Relaxed structures from a DFT study of interstitial H at the coincidence interface of C54 TiSi2(001) with Ti-terminated TiN(111)

They can include metastable forms and reference structures, such as a clean host or a free molecule. Learned potentials proposed many of the starting structures, and made any amorphous part.

A slab (HN57Si84Ti118, net moment 9.7 μB), relaxed in r2SCAN with the first 59 atoms held:
260
Lattice="11.873 4.1324 0 2.3153 12.3972 0 0 0 33.44" pbc="T T F"
N 5.993 2.881 12.629
N 10.833 10.036 12.637
N 9.554 12.662 12.638
N 11.152 15.067 12.637
N 1.489 0.721 12.671
N 3.136 3.07 12.661
N 10.489 5.062 12.72
N 7.623 5.269 12.656
N 4.684 5.479 12.679
N 1.853 5.725 12.714
N 12.097 7.457 12.729
N 9.222 7.666 12.7
N 6.315 7.886 12.724
N 3.45 8.088 12.681
N 7.937 10.29 12.687
N 5.061 10.464 12.736
N 2.166 10.709 12.698
N 12.441 12.46 12.67
N 6.671 12.865 12.661
Ti 6.109 4.567 13.722
Ti 10.93 11.698 13.731
Ti 4.564 2.109 13.843
Ti 7.717 6.919 13.849
Ti 9.324 9.356 13.83
Ti 5.141 12.143 13.834
Ti 1.655 2.391 13.873
Ti 8.968 4.285 13.901
Ti 3.227 4.673 13.916
Ti 4.81 7.104 13.888
Ti 1.941 7.447 13.91
Ti 12.232 9.164 13.885
Ti 3.497 9.743 13.884
Ti 8.077 11.992 13.892
Ti 2.341 12.381 13.874
Ti 12.467 14.15 13.855
Ti 9.672 14.332 13.866
Ti 10.572 6.721 13.986
Ti 6.492 9.552 13.988
Si 6.182 6.657 16.047
Si 10.833 9.557 16.049
Si 13.532 13.508 16.039
Si 8.488 13.602 16.032
Si 1.203 1.204 16.094
Si 3.486 2.709 16.054
Si 8.522 5.519 16.061
Si 8.543 10.79 16.062
Si 3.856 11.013 16.078
Si 10.798 15.091 16.07
Ti 6.071 3.892 16.218
Si 3.765 5.577 16.19
Si 1.316 6.602 16.196
Ti 10.915 12.4 16.217
Ti 1.279 3.96 16.28
Ti 10.782 3.991 16.3
Ti 3.899 8.213 16.301
Ti 8.494 8.15 16.286
Ti 6.212 12.269 16.264
Si 6.184 9.599 16.443
Si 10.831 6.714 16.457
H 1.842 5.71 5.477
Ti 4.485 2.158 6.508
Ti 1.607 2.364 6.51
Ti 8.991 4.333 6.5
Ti 6.103 4.552 6.506
Ti 3.215 4.772 6.509
Ti 10.605 6.724 6.516
Ti 7.724 6.942 6.51
Ti 4.848 7.165 6.512
Ti 1.958 7.369 6.512
Ti 12.221 9.117 6.513
Ti 9.339 9.329 6.515
Ti 6.456 9.549 6.512
Ti 3.574 9.766 6.519
Ti 10.943 11.728 6.502
Ti 8.068 11.94 6.502
Ti 5.188 12.156 6.51
Ti 2.312 12.377 6.511
Ti 12.569 14.116 6.508
Ti 9.685 14.337 6.499
N 2.988 1.428 7.669
N 7.486 3.608 7.661
N 4.61 3.818 7.663
N 1.722 4.04 7.668
N 11.983 5.78 7.676
N 9.106 5.998 7.673
N 6.221 6.217 7.671
N 3.339 6.437 7.667
N 10.708 8.382 7.675
N 7.836 8.604 7.676
N 4.956 8.824 7.677
N 2.077 9.054 7.673
N 12.331 10.783 7.666
N 9.448 10.995 7.667
N 6.569 11.213 7.671
N 3.691 11.434 7.678
N 11.065 13.394 7.663
N 8.182 13.609 7.663
N 12.685 15.787 7.669
Ti 1.489 0.705 8.905
Ti 5.984 2.881 8.884
Ti 3.103 3.098 8.896
Ti 10.484 5.058 8.91
Ti 7.602 5.274 8.893
Ti 4.716 5.489 8.89
Ti 1.841 5.707 8.909
Ti 12.098 7.449 8.907
Ti 9.218 7.665 8.908
Ti 6.333 7.882 8.912
Ti 3.454 8.1 8.908
Ti 10.833 10.052 8.893
Ti 7.947 10.27 8.903
Ti 5.069 10.488 8.909
Ti 2.189 10.71 8.902
Ti 12.449 12.45 8.888
Ti 9.564 12.663 8.886
Ti 6.682 12.879 8.895
Ti 11.185 15.063 8.893
N 4.486 2.15 10.164
N 1.604 2.375 10.186
N 8.989 4.336 10.174
N 6.1 4.553 10.16
N 3.214 4.766 10.177
N 10.604 6.72 10.19
N 7.723 6.94 10.186
N 4.83 7.16 10.184
N 1.955 7.378 10.179
N 12.216 9.111 10.185
N 9.33 9.321 10.183
N 6.448 9.542 10.195
N 3.571 9.766 10.191
N 10.948 11.72 10.164
N 8.058 11.936 10.171
N 5.184 12.152 10.183
N 12.565 14.125 10.172
N 9.678 14.333 10.157
N 14.18 16.515 10.19
Ti 7.494 3.608 11.426
Ti 4.593 3.827 11.432
Ti 6.208 6.224 11.442
Ti 12.336 10.778 11.444
Ti 9.438 10.984 11.431
Ti 11.062 13.396 11.428
Ti 8.186 13.605 11.437
Ti 2.983 1.428 11.451
Ti 1.724 4.044 11.482
Ti 11.985 5.788 11.488
Ti 9.106 5.996 11.475
Ti 3.337 6.426 11.472
Ti 10.723 8.378 11.472
Ti 7.819 8.6 11.484
Ti 4.952 8.828 11.498
Ti 2.057 9.044 11.457
Ti 6.563 11.204 11.478
Ti 3.681 11.436 11.461
Ti 12.684 15.791 11.474
Ti 4.931 1.941 18.238
Ti 12.07 14.345 18.238
Si 7.369 3.344 18.294
Si 2.59 3.352 18.34
Si 4.872 4.685 18.309
Ti 7.311 6.074 18.319
Si 2.542 8.798 18.339
Ti 9.694 10.209 18.312
Si 2.58 11.591 18.326
Si 12.119 11.603 18.306
Si 4.856 12.963 18.309
Si 9.622 12.952 18.288
Si 9.637 4.721 18.384
Ti 2.557 6.073 18.389
Ti 12.09 6.054 18.427
Si 4.993 7.457 18.404
Si 9.683 7.468 18.428
Si 7.315 8.813 18.421
Si 12.008 8.812 18.392
Ti 4.905 10.231 18.41
Si 7.357 11.561 18.36
Si 4.995 3.319 20.443
Si 9.721 11.627 20.449
Si 7.243 12.962 20.447
Si 12.006 12.968 20.436
Ti 9.652 14.345 20.445
Si 0.164 0.521 20.523
Ti 2.573 1.944 20.486
Si 2.534 4.679 20.499
Si 7.272 4.663 20.471
Ti 4.941 6.048 20.496
Ti 9.694 6.064 20.527
Si 7.337 7.446 20.506
Si 2.59 7.472 20.491
Si 12.093 7.476 20.514
Si 4.907 8.808 20.504
Si 9.661 8.838 20.501
Ti 2.546 10.209 20.483
Ti 7.304 10.221 20.514
Ti 12.067 10.228 20.484
Si 4.959 11.633 20.508
Si 12.069 15.72 20.457
Si 1.353 2.626 22.627
Si 6.114 2.623 22.607
Ti 3.768 3.999 22.605
Ti 8.524 4.009 22.602
Si 1.403 5.389 22.626
Si 6.17 5.384 22.635
Si 8.464 6.745 22.612
Si 3.713 6.752 22.59
Ti 6.12 8.138 22.628
Ti 10.865 8.137 22.626
Si 3.767 9.535 22.597
Si 8.52 9.524 22.607
Si 6.069 10.894 22.636
Si 10.826 10.893 22.576
Ti 3.727 12.28 22.637
Ti 8.484 12.283 22.59
Ti 13.229 12.283 22.602
Si 6.139 13.658 22.602
Si 10.889 13.678 22.559
Si 13.192 15.032 22.63
Si 10.937 5.394 22.651
Si 3.757 2.616 24.733
Si 3.727 5.417 24.721
Si 8.492 5.406 24.735
Ti 3.741 8.139 24.716
Ti 8.479 8.132 24.734
Si 10.874 9.567 24.728
Si 3.758 10.858 24.739
Si 8.473 10.868 24.724
Ti 10.878 12.29 24.699
Si 8.549 13.645 24.74
Si 10.866 15 24.716
Si 1.414 1.274 24.759
Ti 1.366 4.004 24.811
Ti 6.134 3.998 24.827
Ti 10.911 4.014 24.84
Si 1.307 6.762 24.751
Si 6.053 6.761 24.769
Si 10.814 6.773 24.776
Si 6.176 9.532 24.772
Ti 6.117 12.289 24.799
Si 13.305 13.651 24.752
Ti 5.029 1.947 26.829
Si 11.876 8.861 26.847
Si 7.466 11.585 26.841
Si 2.756 3.244 26.886
Si 7.538 3.192 26.861
Si 4.749 4.827 26.863
Si 9.509 4.817 26.876
Ti 2.477 6.059 26.873
Ti 7.231 6.05 26.871
Ti 12.034 6.083 26.854
Si 4.858 7.523 26.931
Si 9.647 7.491 26.93
Si 2.611 8.758 26.922
Si 7.317 8.757 26.909
Ti 4.999 10.22 26.898
Ti 9.668 10.212 26.905
Si 2.74 11.466 26.871
Si 12.014 11.658 26.893
Si 9.731 12.922 26.908
Si 4.76 13.034 26.901
Ti 12.127 14.358 26.859

A slab (HN57Si84Ti118, net moment 9.7 μB), relaxed in r2SCAN with the first 59 atoms held:
260
Lattice="11.873 4.1324 0 2.3153 12.3972 0 0 0 33.44" pbc="T T F"
N 5.993 2.881 12.629
N 10.833 10.036 12.637
N 9.554 12.662 12.638
N 11.152 15.067 12.637
N 1.489 0.721 12.671
N 3.136 3.07 12.661
N 10.489 5.062 12.72
N 7.623 5.269 12.656
N 4.684 5.479 12.679
N 1.853 5.725 12.714
N 12.097 7.457 12.729
N 9.222 7.666 12.7
N 6.315 7.886 12.724
N 3.45 8.088 12.681
N 7.937 10.29 12.687
N 5.061 10.464 12.736
N 2.166 10.709 12.698
N 12.441 12.46 12.67
N 6.671 12.865 12.661
Ti 6.109 4.567 13.722
Ti 10.93 11.698 13.731
Ti 4.564 2.109 13.843
Ti 7.717 6.919 13.849
Ti 9.324 9.356 13.83
Ti 5.141 12.143 13.834
Ti 1.655 2.391 13.873
Ti 8.968 4.285 13.901
Ti 3.227 4.673 13.916
Ti 4.81 7.104 13.888
Ti 1.941 7.447 13.91
Ti 12.232 9.164 13.885
Ti 3.497 9.743 13.884
Ti 8.077 11.992 13.892
Ti 2.341 12.381 13.874
Ti 12.467 14.15 13.855
Ti 9.672 14.332 13.866
Ti 10.572 6.721 13.986
Ti 6.492 9.552 13.988
Si 6.182 6.657 16.047
Si 10.833 9.557 16.049
Si 13.532 13.508 16.039
Si 8.488 13.602 16.032
Si 1.203 1.204 16.094
Si 3.486 2.709 16.054
Si 8.522 5.519 16.061
Si 8.543 10.79 16.062
Si 3.856 11.013 16.078
Si 10.798 15.091 16.07
Ti 6.071 3.892 16.218
Si 3.765 5.577 16.19
Si 1.316 6.602 16.196
Ti 10.915 12.4 16.217
Ti 1.279 3.96 16.28
Ti 10.782 3.991 16.3
Ti 3.899 8.213 16.301
Ti 8.494 8.15 16.286
Ti 6.212 12.269 16.264
Si 6.184 9.599 16.443
Si 10.831 6.714 16.457
H 3.689 11.434 5.346
Ti 4.481 2.148 6.505
Ti 1.608 2.375 6.511
Ti 9 4.33 6.507
Ti 6.106 4.551 6.499
Ti 3.223 4.77 6.507
Ti 10.609 6.714 6.514
Ti 7.724 6.938 6.51
Ti 4.838 7.17 6.513
Ti 1.962 7.385 6.511
Ti 12.214 9.114 6.508
Ti 9.336 9.329 6.508
Ti 6.456 9.547 6.515
Ti 3.576 9.802 6.506
Ti 10.951 11.721 6.5
Ti 8.06 11.938 6.507
Ti 5.16 12.144 6.503
Ti 2.338 12.361 6.503
Ti 12.567 14.119 6.505
Ti 9.684 14.336 6.499
N 2.986 1.426 7.665
N 7.488 3.608 7.658
N 4.603 3.822 7.659
N 1.723 4.041 7.67
N 11.985 5.778 7.672
N 9.106 5.997 7.672
N 6.218 6.218 7.667
N 3.337 6.438 7.669
N 10.717 8.384 7.671
N 7.835 8.603 7.673
N 4.953 8.827 7.672
N 2.079 9.047 7.669
N 12.334 10.782 7.666
N 9.448 10.996 7.663
N 6.565 11.213 7.668
N 3.692 11.435 7.731
N 11.066 13.393 7.661
N 8.182 13.607 7.661
N 12.689 15.787 7.666
Ti 1.489 0.715 8.912
Ti 5.984 2.881 8.882
Ti 3.103 3.098 8.895
Ti 10.486 5.056 8.909
Ti 7.602 5.275 8.891
Ti 4.718 5.491 8.891
Ti 1.84 5.708 8.904
Ti 12.099 7.447 8.907
Ti 9.218 7.665 8.908
Ti 6.335 7.881 8.908
Ti 3.455 8.101 8.909
Ti 10.832 10.054 8.893
Ti 7.948 10.269 8.901
Ti 5.078 10.482 8.917
Ti 2.18 10.706 8.911
Ti 12.446 12.45 8.888
Ti 9.564 12.663 8.885
Ti 6.681 12.878 8.894
Ti 11.182 15.062 8.89
N 4.486 2.15 10.162
N 1.604 2.377 10.189
N 8.989 4.336 10.172
N 6.1 4.553 10.159
N 3.215 4.767 10.176
N 10.604 6.72 10.189
N 7.723 6.939 10.184
N 4.831 7.161 10.183
N 1.955 7.379 10.177
N 12.216 9.111 10.183
N 9.331 9.321 10.182
N 6.45 9.54 10.196
N 3.57 9.765 10.193
N 10.947 11.72 10.164
N 8.058 11.936 10.17
N 5.184 12.152 10.185
N 12.563 14.124 10.174
N 9.677 14.332 10.155
N 14.18 16.515 10.191
Ti 7.493 3.609 11.425
Ti 4.593 3.827 11.431
Ti 6.208 6.224 11.442
Ti 12.336 10.777 11.443
Ti 9.438 10.984 11.43
Ti 11.063 13.397 11.428
Ti 8.186 13.605 11.437
Ti 2.984 1.428 11.452
Ti 1.724 4.044 11.481
Ti 11.984 5.788 11.49
Ti 9.106 5.997 11.474
Ti 3.337 6.426 11.472
Ti 10.722 8.378 11.472
Ti 7.819 8.6 11.483
Ti 4.952 8.828 11.499
Ti 2.057 9.043 11.458
Ti 6.564 11.205 11.479
Ti 3.681 11.435 11.462
Ti 12.683 15.791 11.474
Ti 4.931 1.941 18.238
Ti 12.07 14.345 18.237
Si 7.369 3.344 18.294
Si 2.59 3.351 18.34
Si 4.871 4.685 18.309
Ti 7.311 6.073 18.319
Si 2.542 8.797 18.339
Ti 9.693 10.209 18.312
Si 2.58 11.59 18.326
Si 12.118 11.603 18.306
Si 4.856 12.963 18.309
Si 9.622 12.952 18.288
Si 9.637 4.721 18.384
Ti 2.557 6.073 18.389
Ti 12.09 6.053 18.427
Si 4.993 7.457 18.404
Si 9.683 7.468 18.428
Si 7.315 8.813 18.421
Si 12.008 8.812 18.392
Ti 4.904 10.231 18.41
Si 7.357 11.56 18.36
Si 4.995 3.319 20.443
Si 9.721 11.626 20.449
Si 7.242 12.961 20.447
Si 12.007 12.967 20.436
Ti 9.652 14.344 20.445
Si 0.164 0.521 20.523
Ti 2.573 1.944 20.486
Si 2.533 4.678 20.499
Si 7.272 4.663 20.471
Ti 4.941 6.047 20.496
Ti 9.694 6.063 20.527
Si 7.336 7.445 20.506
Si 2.59 7.471 20.491
Si 12.093 7.475 20.514
Si 4.907 8.807 20.504
Si 9.661 8.838 20.501
Ti 2.546 10.208 20.483
Ti 7.304 10.22 20.514
Ti 12.067 10.228 20.484
Si 4.959 11.633 20.508
Si 12.069 15.72 20.457
Si 1.353 2.625 22.627
Si 6.114 2.622 22.607
Ti 3.767 3.998 22.605
Ti 8.524 4.008 22.601
Si 1.403 5.388 22.626
Si 6.169 5.383 22.635
Si 8.464 6.744 22.612
Si 3.712 6.752 22.59
Ti 6.119 8.137 22.628
Ti 10.865 8.136 22.626
Si 3.767 9.534 22.597
Si 8.52 9.524 22.607
Si 6.069 10.893 22.636
Si 10.826 10.892 22.576
Ti 3.727 12.279 22.637
Ti 8.484 12.282 22.59
Ti 13.228 12.283 22.601
Si 6.139 13.657 22.602
Si 10.888 13.677 22.559
Si 13.192 15.031 22.629
Si 10.937 5.393 22.651
Si 3.757 2.615 24.733
Si 3.727 5.416 24.721
Si 8.491 5.406 24.735
Ti 3.741 8.138 24.716
Ti 8.479 8.131 24.734
Si 10.873 9.566 24.728
Si 3.758 10.857 24.739
Si 8.473 10.867 24.724
Ti 10.878 12.289 24.699
Si 8.549 13.643 24.74
Si 10.866 14.999 24.716
Si 1.414 1.273 24.759
Ti 1.365 4.003 24.811
Ti 6.133 3.997 24.827
Ti 10.911 4.013 24.84
Si 1.307 6.761 24.751
Si 6.052 6.76 24.77
Si 10.813 6.772 24.776
Si 6.176 9.531 24.772
Ti 6.117 12.288 24.799
Si 13.305 13.65 24.752
Ti 5.029 1.946 26.829
Si 11.876 8.86 26.847
Si 7.466 11.584 26.841
Si 2.755 3.243 26.886
Si 7.537 3.191 26.861
Si 4.749 4.826 26.863
Si 9.509 4.816 26.876
Ti 7.231 6.049 26.871
Ti 2.476 6.058 26.873
Ti 12.033 6.082 26.853
Si 4.857 7.521 26.931
Si 9.646 7.49 26.93
Si 2.61 8.757 26.922
Si 7.317 8.756 26.909
Ti 4.998 10.218 26.898
Ti 9.668 10.211 26.905
Si 2.74 11.465 26.871
Si 12.014 11.658 26.893
Si 9.731 12.921 26.907
Si 4.76 13.033 26.901
Ti 12.127 14.358 26.859

A slab (HN57Si84Ti118, net moment 9.8 μB), relaxed in r2SCAN with the first 59 atoms held:
260
Lattice="11.873 4.1324 0 2.3153 12.3972 0 0 0 33.44" pbc="T T F"
N 5.993 2.881 12.629
N 10.833 10.036 12.637
N 9.554 12.662 12.638
N 11.152 15.067 12.637
N 1.489 0.721 12.671
N 3.136 3.07 12.661
N 10.489 5.062 12.72
N 7.623 5.269 12.656
N 4.684 5.479 12.679
N 1.853 5.725 12.714
N 12.097 7.457 12.729
N 9.222 7.666 12.7
N 6.315 7.886 12.724
N 3.45 8.088 12.681
N 7.937 10.29 12.687
N 5.061 10.464 12.736
N 2.166 10.709 12.698
N 12.441 12.46 12.67
N 6.671 12.865 12.661
Ti 6.109 4.567 13.722
Ti 10.93 11.698 13.731
Ti 4.564 2.109 13.843
Ti 7.717 6.919 13.849
Ti 9.324 9.356 13.83
Ti 5.141 12.143 13.834
Ti 1.655 2.391 13.873
Ti 8.968 4.285 13.901
Ti 3.227 4.673 13.916
Ti 4.81 7.104 13.888
Ti 1.941 7.447 13.91
Ti 12.232 9.164 13.885
Ti 3.497 9.743 13.884
Ti 8.077 11.992 13.892
Ti 2.341 12.381 13.874
Ti 12.467 14.15 13.855
Ti 9.672 14.332 13.866
Ti 10.572 6.721 13.986
Ti 6.492 9.552 13.988
Si 6.182 6.657 16.047
Si 10.833 9.557 16.049
Si 13.532 13.508 16.039
Si 8.488 13.602 16.032
Si 1.203 1.204 16.094
Si 3.486 2.709 16.054
Si 8.522 5.519 16.061
Si 8.543 10.79 16.062
Si 3.856 11.013 16.078
Si 10.798 15.091 16.07
Ti 6.071 3.892 16.218
Si 3.765 5.577 16.19
Si 1.316 6.602 16.196
Ti 10.915 12.4 16.217
Ti 1.279 3.96 16.28
Ti 10.782 3.991 16.3
Ti 3.899 8.213 16.301
Ti 8.494 8.15 16.286
Ti 6.212 12.269 16.264
Si 6.184 9.599 16.443
Si 10.831 6.714 16.457
Ti 4.488 2.155 6.504
Ti 1.608 2.373 6.511
Ti 8.991 4.333 6.507
Ti 6.106 4.551 6.503
Ti 3.222 4.767 6.507
Ti 10.603 6.722 6.513
Ti 7.722 6.941 6.51
Ti 4.84 7.161 6.512
Ti 1.958 7.377 6.51
Ti 12.215 9.114 6.511
Ti 9.335 9.328 6.511
Ti 6.455 9.548 6.514
Ti 3.575 9.77 6.515
Ti 10.95 11.723 6.502
Ti 8.069 11.939 6.505
Ti 5.189 12.158 6.512
Ti 2.312 12.38 6.511
Ti 12.569 14.12 6.505
Ti 9.687 14.336 6.499
N 2.988 1.429 7.669
N 7.487 3.607 7.662
N 4.602 3.824 7.663
N 1.723 4.041 7.671
N 11.983 5.781 7.675
N 9.105 5.998 7.674
N 6.219 6.217 7.67
N 3.337 6.436 7.67
N 10.717 8.386 7.674
N 7.835 8.604 7.674
N 4.955 8.823 7.676
N 2.077 9.044 7.672
N 12.332 10.782 7.669
N 9.449 10.995 7.667
N 6.569 11.213 7.671
N 3.691 11.435 7.677
N 11.066 13.393 7.661
N 8.183 13.608 7.662
N 12.685 15.787 7.67
Ti 1.488 0.704 8.904
Ti 5.984 2.88 8.884
Ti 3.102 3.097 8.897
Ti 10.485 5.057 8.91
Ti 7.602 5.276 8.893
Ti 4.717 5.49 8.892
Ti 1.841 5.707 8.904
Ti 12.099 7.447 8.909
Ti 9.216 7.665 8.908
Ti 6.334 7.882 8.91
Ti 3.455 8.1 8.91
Ti 10.832 10.054 8.895
Ti 7.947 10.27 8.903
Ti 5.069 10.488 8.909
Ti 2.19 10.711 8.903
Ti 12.447 12.45 8.89
Ti 9.564 12.664 8.885
Ti 6.682 12.879 8.895
Ti 11.183 15.062 8.893
N 4.486 2.15 10.164
N 1.604 2.374 10.188
N 8.989 4.336 10.173
N 6.1 4.553 10.16
N 3.214 4.766 10.177
N 10.604 6.72 10.19
N 7.723 6.94 10.186
N 4.831 7.161 10.185
N 1.955 7.378 10.178
N 12.216 9.111 10.184
N 9.33 9.321 10.183
N 6.448 9.542 10.194
N 3.571 9.765 10.191
N 10.947 11.72 10.165
N 8.058 11.936 10.171
N 5.184 12.152 10.183
N 12.565 14.125 10.172
N 9.678 14.332 10.156
N 14.18 16.515 10.19
Ti 7.493 3.609 11.426
Ti 4.593 3.826 11.432
Ti 6.208 6.224 11.443
Ti 12.336 10.777 11.444
Ti 9.438 10.984 11.431
Ti 11.062 13.397 11.429
Ti 8.186 13.605 11.437
Ti 2.983 1.427 11.451
Ti 1.724 4.044 11.482
Ti 11.985 5.787 11.489
Ti 9.107 5.997 11.475
Ti 3.337 6.426 11.472
Ti 10.722 8.378 11.473
Ti 7.82 8.6 11.484
Ti 4.952 8.828 11.498
Ti 2.057 9.044 11.457
Ti 6.563 11.204 11.478
Ti 3.681 11.436 11.461
Ti 12.684 15.79 11.473
Ti 4.932 1.942 18.234
Ti 12.07 14.344 18.24
Si 7.37 3.345 18.293
Si 2.592 3.354 18.338
Si 4.873 4.687 18.31
Ti 7.312 6.073 18.321
Si 2.54 8.795 18.338
Ti 9.692 10.207 18.314
Si 2.579 11.589 18.323
Si 12.117 11.601 18.308
Si 9.622 12.949 18.288
Si 4.858 12.964 18.305
Si 9.64 4.723 18.388
Ti 2.557 6.073 18.39
Ti 12.092 6.055 18.426
Si 4.993 7.456 18.403
Si 9.686 7.468 18.432
Si 7.313 8.81 18.421
Si 12.009 8.813 18.393
Ti 4.902 10.229 18.405
Si 7.355 11.559 18.359
Si 4.996 3.321 20.436
Si 7.246 12.961 20.436
Si 12.008 12.964 20.438
Ti 9.653 14.344 20.441
Si 0.165 0.522 20.518
Ti 2.571 1.946 20.481
Si 2.529 4.679 20.502
Si 7.275 4.664 20.475
Ti 4.942 6.05 20.496
Ti 9.691 6.068 20.538
Si 7.341 7.445 20.513
Si 2.589 7.471 20.495
Si 12.095 7.476 20.515
Si 4.909 8.806 20.498
Si 9.659 8.838 20.513
Ti 2.546 10.207 20.479
Ti 7.313 10.214 20.513
Ti 12.069 10.224 20.488
Si 4.954 11.633 20.494
Si 9.725 11.624 20.451
Si 12.068 15.72 20.459
Si 1.36 2.63 22.64
Si 6.124 2.631 22.599
Ti 3.775 4.005 22.601
Ti 8.53 4.019 22.607
Si 1.41 5.393 22.644
Si 6.179 5.395 22.628
Si 10.946 5.387 22.637
Si 3.71 6.745 22.593
Si 8.464 6.765 22.647
Ti 6.108 8.131 22.623
Ti 10.877 8.133 22.631
Si 3.758 9.523 22.591
Si 8.519 9.517 22.642
Si 6.071 10.89 22.598
Si 10.821 10.876 22.579
Ti 3.734 12.276 22.625
Ti 8.475 12.279 22.582
Ti 13.226 12.276 22.61
Si 6.138 13.667 22.575
Si 10.885 13.675 22.557
Si 13.191 15.025 22.625
Si 3.79 2.606 24.71
Si 3.727 5.407 24.732
Ti 3.731 8.137 24.716
Si 6.132 9.553 24.733
Si 10.87 9.563 24.718
Si 3.733 10.848 24.726
Si 8.446 10.896 24.737
Ti 6.123 12.281 24.725
Ti 10.861 12.283 24.683
Si 8.543 13.655 24.725
Si 10.864 14.996 24.717
Si 1.46 1.252 24.756
Ti 1.37 4.006 24.848
Ti 6.148 4.009 24.813
Ti 10.917 4.014 24.819
Si 8.524 5.404 24.755
Si 10.867 6.74 24.766
Si 1.294 6.77 24.788
Si 6.066 6.773 24.769
Ti 8.512 8.136 24.839
Si 13.298 13.65 24.766
Ti 5.048 1.953 26.847
Si 2.765 3.173 26.827
Si 7.139 8.862 26.845
Ti 9.647 10.21 26.85
Si 2.707 11.499 26.841
Si 7.527 3.211 26.854
Si 4.778 4.791 26.858
Si 9.53 4.8 26.9
Ti 2.495 6.02 26.921
Ti 12.125 6.022 26.85
Ti 7.254 6.076 26.86
Si 9.947 7.432 26.93
Si 4.857 7.483 26.909
Si 2.578 8.739 26.927
Ti 4.937 10.204 26.905
Si 7.345 11.635 26.877
Si 11.898 11.669 26.921
Si 4.904 12.918 26.894
Si 9.694 12.911 26.877
Ti 12.105 14.344 26.873
Si 11.996 9.043 26.951
H 1.215 5.137 28.169
